Relaxed structures from a DFT study of CO2 adsorbed on a free monolayer of WSe2

They can include metastable forms and reference structures, such as a clean host or a free molecule. Learned potentials proposed many of the starting structures, and made any amorphous part.

A slab (CO2Se32W16), relaxed in r2SCAN+rVV10 with the first atom held:
51
Lattice="13.1999 0 0 -6.5999 11.4314 0 0 0 20" pbc="T T F"
Se 1.65 0.953 5
Se 4.95 0.953 5
Se 8.25 0.953 4.999
Se 11.55 0.953 4.999
Se 0 3.811 4.997
Se 3.3 3.811 4.996
Se 6.6 3.811 4.998
Se 9.9 3.811 4.998
Se -1.65 6.668 4.997
Se 1.65 6.669 4.997
Se 4.95 6.669 4.997
Se 8.249 6.668 4.997
Se -3.3 9.526 4.996
Se 0 9.527 4.998
Se 3.3 9.527 4.999
Se 6.6 9.527 4.998
W -0.001 1.907 6.663
W 3.3 1.908 6.664
W 6.601 1.907 6.663
W 9.9 1.906 6.663
W -1.65 4.763 6.662
W 1.65 4.764 6.661
W 4.949 4.764 6.661
W 8.249 4.763 6.662
W -3.3 7.621 6.661
W 0 7.621 6.662
W 3.3 7.621 6.662
W 6.6 7.621 6.662
W -4.949 10.477 6.663
W -1.651 10.477 6.663
W 1.649 10.479 6.663
W 4.95 10.479 6.663
Se 1.649 0.952 8.325
Se 4.951 0.953 8.326
Se 8.25 0.953 8.328
Se 11.55 0.953 8.328
Se 0.001 3.812 8.327
Se 3.3 3.814 8.327
Se 6.599 3.812 8.327
Se 9.9 3.811 8.327
Se -1.651 6.669 8.326
Se 1.65 6.668 8.326
Se 4.95 6.668 8.326
Se 8.25 6.669 8.326
Se -3.3 9.523 8.327
Se -0.001 9.526 8.328
Se 3.3 9.526 8.327
Se 6.6 9.526 8.328
C 3.295 0.946 11.429
O 3.293 2.107 11.418
O -3.303 11.217 11.446

A slab (CO2Se32W16), relaxed in r2SCAN+rVV10 with the first atom held:
51
Lattice="13.1999 0 0 -6.5999 11.4314 0 0 0 20" pbc="T T F"
Se 1.65 0.953 5
Se 4.952 0.953 5
Se 8.25 0.954 5.001
Se 11.549 0.954 4.999
Se 0 3.812 5
Se 3.301 3.813 5
Se 6.601 3.812 5.002
Se 9.9 3.812 5.002
Se -1.65 6.669 5.002
Se 1.65 6.669 5.002
Se 4.951 6.67 5.002
Se 8.25 6.669 5.002
Se -3.299 9.526 5
Se 0 9.527 5.002
Se 3.3 9.527 5.001
Se 6.6 9.526 5.002
W -0.002 1.907 6.664
W 3.302 1.907 6.663
W 6.6 1.906 6.666
W 9.9 1.906 6.665
W -1.649 4.764 6.666
W 1.65 4.763 6.666
W 4.95 4.764 6.666
W 8.25 4.764 6.667
W -3.3 7.622 6.666
W 0 7.622 6.666
W 3.301 7.622 6.667
W 6.6 7.622 6.667
W -4.948 10.478 6.665
W -1.65 10.479 6.665
W 1.65 10.48 6.666
W 4.95 10.481 6.664
Se 1.651 0.956 8.322
Se 4.95 0.953 8.33
Se 8.251 0.954 8.33
Se 11.55 0.954 8.33
Se 0 3.81 8.331
Se 3.3 3.811 8.33
Se 6.6 3.811 8.331
Se 9.9 3.811 8.331
Se -1.65 6.669 8.331
Se 1.65 6.669 8.331
Se 4.95 6.669 8.331
Se 8.251 6.67 8.332
Se -3.299 9.527 8.331
Se 0 9.527 8.33
Se 3.301 9.528 8.33
Se 6.6 9.529 8.33
O -4.901 10.63 11.435
C 0.903 0.04 11.515
O 0.107 0.88 11.6

A slab (CO2Se32W16), relaxed in r2SCAN+rVV10 with the first atom held:
51
Lattice="13.1999 0 0 -6.5999 11.4314 0 0 0 20" pbc="T T F"
Se 1.65 0.953 5
Se 4.95 0.953 4.998
Se 8.25 0.953 4.998
Se 11.55 0.953 5
Se 0 3.811 4.996
Se 3.3 3.811 4.997
Se 6.6 3.811 4.998
Se 9.9 3.811 4.997
Se -1.65 6.669 4.997
Se 1.65 6.669 4.997
Se 4.95 6.668 4.997
Se 8.251 6.668 4.997
Se -3.3 9.527 4.998
Se 0 9.527 4.998
Se 3.3 9.527 4.998
Se 6.6 9.526 4.996
W 0 1.908 6.663
W 3.301 1.907 6.663
W 6.6 1.906 6.663
W 9.899 1.907 6.663
W -1.649 4.764 6.661
W 1.65 4.764 6.661
W 4.95 4.763 6.662
W 8.25 4.763 6.662
W -3.3 7.621 6.662
W 0 7.622 6.662
W 3.3 7.621 6.662
W 6.6 7.621 6.66
W -4.951 10.477 6.663
W -1.65 10.479 6.663
W 1.651 10.479 6.663
W 4.951 10.477 6.662
Se 1.651 0.953 8.325
Se 4.95 0.953 8.328
Se 8.25 0.953 8.328
Se 11.549 0.952 8.325
Se 0 3.814 8.327
Se 3.299 3.812 8.327
Se 6.6 3.812 8.327
Se 9.901 3.812 8.327
Se -1.65 6.669 8.326
Se 1.65 6.669 8.326
Se 4.95 6.669 8.326
Se 8.25 6.669 8.326
Se -3.301 9.526 8.328
Se 0 9.526 8.327
Se 3.301 9.526 8.327
Se 6.6 9.523 8.327
C 0.008 0.944 11.428
O 0 2.105 11.417
O 6.617 11.215 11.444
